Relaxed surfaces of NiCu2Pd3In2 (C2/m)

Miller indices refer to the conventional cell with roughly a = 7.7 Å, b = 7.9 Å, c = 5.5 Å, beta = 134.6°. A slab's termination, or an adsorbate's site, needn't be the most stable one. Unless it was free, the lattice is the bulk crystal's, which may come from another functional.

A (11-1) slab (6 Cu, 6 In, 3 Ni and 9 Pd atoms), relaxed in r2SCAN with the first 8 atoms held:
24
Lattice="5.4484 0 0 2.7032 4.8038 0 0 0 25.5962" pbc="T T F"
Ni 2.745 1.674 11.672
Cu 5.469 1.674 11.672
Pd 4.097 4.076 11.672
In 6.821 4.076 11.672
Pd 2.766 0.11 13.924
Cu 5.49 0.11 13.924
In 4.118 2.512 13.924
Pd 6.842 2.512 13.924
In 4 2.38 6.987
Pd 6.707 2.375 7.229
Cu 5.443 4.724 7.294
Ni 8.11 4.772 7.325
In 1.388 0.841 9.446
Pd 4.11 0.852 9.434
Pd 2.728 3.23 9.416
Cu 5.422 3.219 9.424
Pd 4.147 0.94 16.186
In 1.418 0.975 16.154
Cu 2.732 3.381 16.153
Ni 5.503 3.359 16.177
Cu 2.832 1.884 18.305
Pd 4.132 4.194 18.288
Pd 5.557 1.864 18.38
In 6.861 4.248 18.579

A (110) slab (6 Cu, 6 In, 3 Ni and 9 Pd atoms), relaxed in r2SCAN with the first 8 atoms held:
24
Lattice="5.4833 0 0 -2.7208 4.7938 0 0 0 25.5477" pbc="T T F"
Pd 1.402 0.699 11.653
In 4.144 0.699 11.653
Ni 0.042 3.096 11.653
Pd 2.783 3.096 11.653
In 1.423 2.247 13.895
Pd 4.165 2.247 13.895
Cu 0.063 4.644 13.895
Cu 2.804 4.644 13.895
In 1.397 2.445 6.982
Pd 2.724 0.053 7.213
Pd -1.336 2.38 7.3
Ni 0.003 0.09 7.382
Cu 0.067 1.563 9.436
Cu 2.737 1.555 9.403
In -1.314 3.943 9.443
Pd 1.409 3.925 9.396
Pd 0.063 1.405 16.145
Ni 2.82 1.396 16.117
In -1.287 3.806 16.126
Pd 1.446 3.827 16.116
Cu 2.812 2.88 18.225
Pd 1.54 0.533 18.332
Cu 0.181 2.934 18.308
In 4.256 0.57 18.519

A (010) slab (6 Cu, 6 In, 3 Ni and 9 Pd atoms), relaxed in r2SCAN with the first 8 atoms held:
24
Lattice="5.4484 0 0 -0.042 5.4831 0 0 0 24.2015" pbc="T T F"
Pd 1.352 1.371 11.115
In 4.076 1.371 11.115
In 1.331 4.112 11.115
Pd 4.055 4.112 11.115
Cu 0 0 13.087
Pd 2.724 0 13.087
Cu -0.021 2.742 13.087
Ni 2.703 2.742 13.087
In 4.211 1.368 7.123
In 1.196 4.115 7.123
Pd 1.525 1.329 7.299
Pd 3.881 4.154 7.299
Ni 0 0 9.132
Pd -0.021 2.742 9.127
Cu 2.724 0 9.198
Cu 2.703 2.742 9.175
Pd 1.361 1.381 15.051
In 4.087 1.391 15.067
In 1.32 4.092 15.067
Pd 4.045 4.103 15.051
Ni 0 0 16.827
Cu 2.724 0 16.918
Pd -0.021 2.742 17.039
Cu 2.703 2.742 16.968

A (20-1) slab (6 Cu, 6 In, 3 Ni and 9 Pd atoms), relaxed in r2SCAN with the first 8 atoms held:
24
Lattice="5.5121 0 0 -0.1336 5.5105 0 0 0 24.0391" pbc="T T F"
Pd 1.388 1.422 11.05
In 4.144 1.422 11.05
In 1.321 4.177 11.05
Cu 4.077 4.177 11.05
Cu 0.052 0.053 12.989
Pd 2.808 0.053 12.989
Pd -0.015 2.808 12.989
Ni 2.741 2.808 12.989
In 4.198 1.345 7.122
In 1.243 4.23 7.122
Pd 3.998 4.096 7.154
Cu 1.416 1.451 7.505
Ni 0.031 0.032 9.092
Pd 2.828 0.009 9.124
Pd -0.059 2.827 9.124
Cu 2.745 2.812 9.119
Cu 1.396 1.431 14.868
In 4.135 1.459 14.945
In 1.358 4.169 14.945
Pd 4.093 4.193 14.959
Ni 0.086 0.088 16.625
Pd 2.721 0.18 16.812
Pd 0.114 2.724 16.812
Cu 2.787 2.856 16.826
